Relaxed surfaces of TiZn2Sn (P4/mmm)

Miller indices refer to the conventional cell with roughly a = 4.1 Å, c = 4.1 Å. A slab's termination, or an adsorbate's site, needn't be the most stable one. Unless it was free, the lattice is the bulk crystal's, which may come from another functional.

A (111) slab (7 Sn, 7 Ti and 14 Zn atoms), relaxed in r2SCAN:
28
Lattice="5.6906 0 0 2.8453 4.9814 0 0 0 28.713" pbc="T T F"
Sn 2.845 3.359 6.992
Zn 1.477 0.822 7.248
Zn 4.214 0.822 7.248
Ti 5.691 3.363 7.524
Zn 4.216 4.192 9.634
Zn 7.166 4.192 9.634
Ti 2.845 1.722 9.734
Sn 5.691 1.685 9.653
Sn 2.845 0.081 12.006
Ti 5.691 0.097 12.013
Zn 4.274 2.58 12.023
Zn 7.108 2.58 12.023
Zn 1.423 0.971 14.356
Zn 4.268 0.971 14.356
Sn 2.845 3.462 14.356
Ti 5.691 3.462 14.356
Ti 2.845 1.846 16.7
Sn 5.691 1.862 16.707
Zn 4.274 4.344 16.69
Zn 7.108 4.344 16.69
Ti 5.691 0.221 18.979
Sn 2.845 0.258 19.06
Zn 4.216 2.732 19.079
Zn 7.166 2.732 19.079
Ti 5.691 3.562 21.189
Zn 1.368 1.12 21.465
Zn 4.322 1.12 21.465
Sn 2.845 3.565 21.721

A (110) slab (10 Sn, 10 Ti and 20 Zn atoms), relaxed in r2SCAN:
40
Lattice="5.6906 0 0 0 8.1777 0 0 0 28.9266" pbc="T T F"
Zn 1.258 6.133 7.629
Zn 4.433 6.133 7.629
Sn 2.845 0.1 8.408
Sn 2.845 3.989 8.408
Ti 0 4.168 8.934
Ti 0 8.098 8.934
Zn 1.441 2.044 10.016
Zn 4.25 2.044 10.016
Zn 1.544 6.133 10.246
Zn 4.146 6.133 10.246
Sn 0 0.011 11.637
Ti 2.845 0.045 11.579
Ti 2.845 4.044 11.579
Sn 0 4.078 11.637
Zn 1.434 2.044 13.03
Zn 4.257 2.044 13.03
Zn 1.422 6.133 13.05
Zn 4.268 6.133 13.05
Ti 0 0 14.463
Sn 2.845 0 14.463
Ti 0 4.089 14.463
Sn 2.845 4.089 14.463
Zn 1.422 2.044 15.877
Zn 4.268 2.044 15.877
Zn 1.434 6.133 15.896
Zn 4.257 6.133 15.896
Sn 0 4.099 17.29
Ti 2.845 4.134 17.348
Ti 2.845 8.133 17.348
Sn 0 8.167 17.29
Zn 1.544 2.044 18.681
Zn 4.146 2.044 18.681
Zn 1.441 6.133 18.911
Zn 4.25 6.133 18.911
Ti 0 0.079 19.993
Ti 0 4.01 19.993
Sn 2.845 4.189 20.518
Sn 2.845 8.078 20.518
Zn 1.258 2.044 21.297
Zn 4.433 2.044 21.297

A (221) slab (16 Sn, 16 Ti and 32 Zn atoms), relaxed in r2SCAN:
64
Lattice="5.6906 0 0 0 17.3172 0 0 0 25.4492" pbc="T T F"
Sn 2.845 17.175 7.154
Ti 0 17.22 7.588
Zn 1.465 14.855 8.049
Zn 4.225 14.855 8.049
Zn 1.232 6.071 8.218
Zn 4.458 6.071 8.218
Sn 2.845 3.82 8.344
Sn 0 12.463 8.337
Ti 0 3.781 8.848
Ti 2.845 12.585 8.905
Zn 1.498 1.451 9.241
Zn 4.193 1.451 9.241
Zn 1.355 10.17 9.305
Zn 4.336 10.17 9.305
Sn 2.845 7.847 9.524
Ti 0 7.73 10.064
Sn 0 16.372 10.142
Ti 2.845 16.379 10.156
Zn 1.505 5.295 10.712
Zn 4.186 5.295 10.712
Zn 1.357 13.97 10.708
Zn 4.334 13.97 10.708
Ti 2.845 2.902 11.346
Sn 0 2.864 11.391
Ti 0 11.62 11.43
Sn 2.845 11.594 11.411
Zn 1.449 9.182 11.962
Zn 4.242 9.182 11.962
Zn 1.438 0.526 12.09
Zn 4.252 0.526 12.09
Ti 2.845 6.83 12.619
Sn 0 6.814 12.665
Ti 0 15.406 12.83
Sn 2.845 15.421 12.784
Zn 1.407 4.392 13.359
Zn 4.284 4.392 13.359
Zn 1.397 13.054 13.487
Zn 4.294 13.054 13.487
Sn 0 10.641 14.038
Ti 2.845 10.616 14.019
Ti 0 2.017 14.103
Sn 2.845 2.054 14.058
Zn 1.488 8.266 14.741
Zn 4.202 8.266 14.741
Zn 1.341 16.94 14.737
Zn 4.35 16.94 14.737
Ti 0 5.857 15.293
Sn 2.845 5.863 15.307
Ti 2.845 14.505 15.385
Sn 0 14.389 15.926
Zn 1.491 12.066 16.144
Zn 4.2 12.066 16.144
Zn 1.347 3.468 16.208
Zn 4.343 3.468 16.208
Ti 0 9.65 16.544
Ti 2.845 1.138 16.602
Sn 0 1.099 17.105
Sn 2.845 9.773 17.112
Zn 1.613 16.165 17.232
Zn 4.078 16.165 17.232
Zn 1.38 7.381 17.401
Zn 4.311 7.381 17.401
Ti 2.845 5.015 17.862
Sn 0 5.061 18.295

A (001) slab (4 Sn, 4 Ti and 8 Zn atoms), relaxed in r2SCAN with the first 8 atoms held:
16
Lattice="4.0239 0 0 0 4.0239 0 0 0 29.011" pbc="T T F"
Ti 0 0 11.439
Sn 2.012 2.012 11.439
Zn 2.012 0 13.483
Zn 0 2.012 13.483
Ti 0 0 15.528
Sn 2.012 2.012 15.528
Zn 2.012 0 17.572
Zn 0 2.012 17.572
Sn 2.012 2.012 7.141
Ti 0 0 7.53
Zn 2.012 0 9.39
Zn 0 2.012 9.39
Ti 0 0 19.498
Sn 2.012 2.012 19.745
Zn 2.012 0 21.796
Zn 0 2.012 21.796
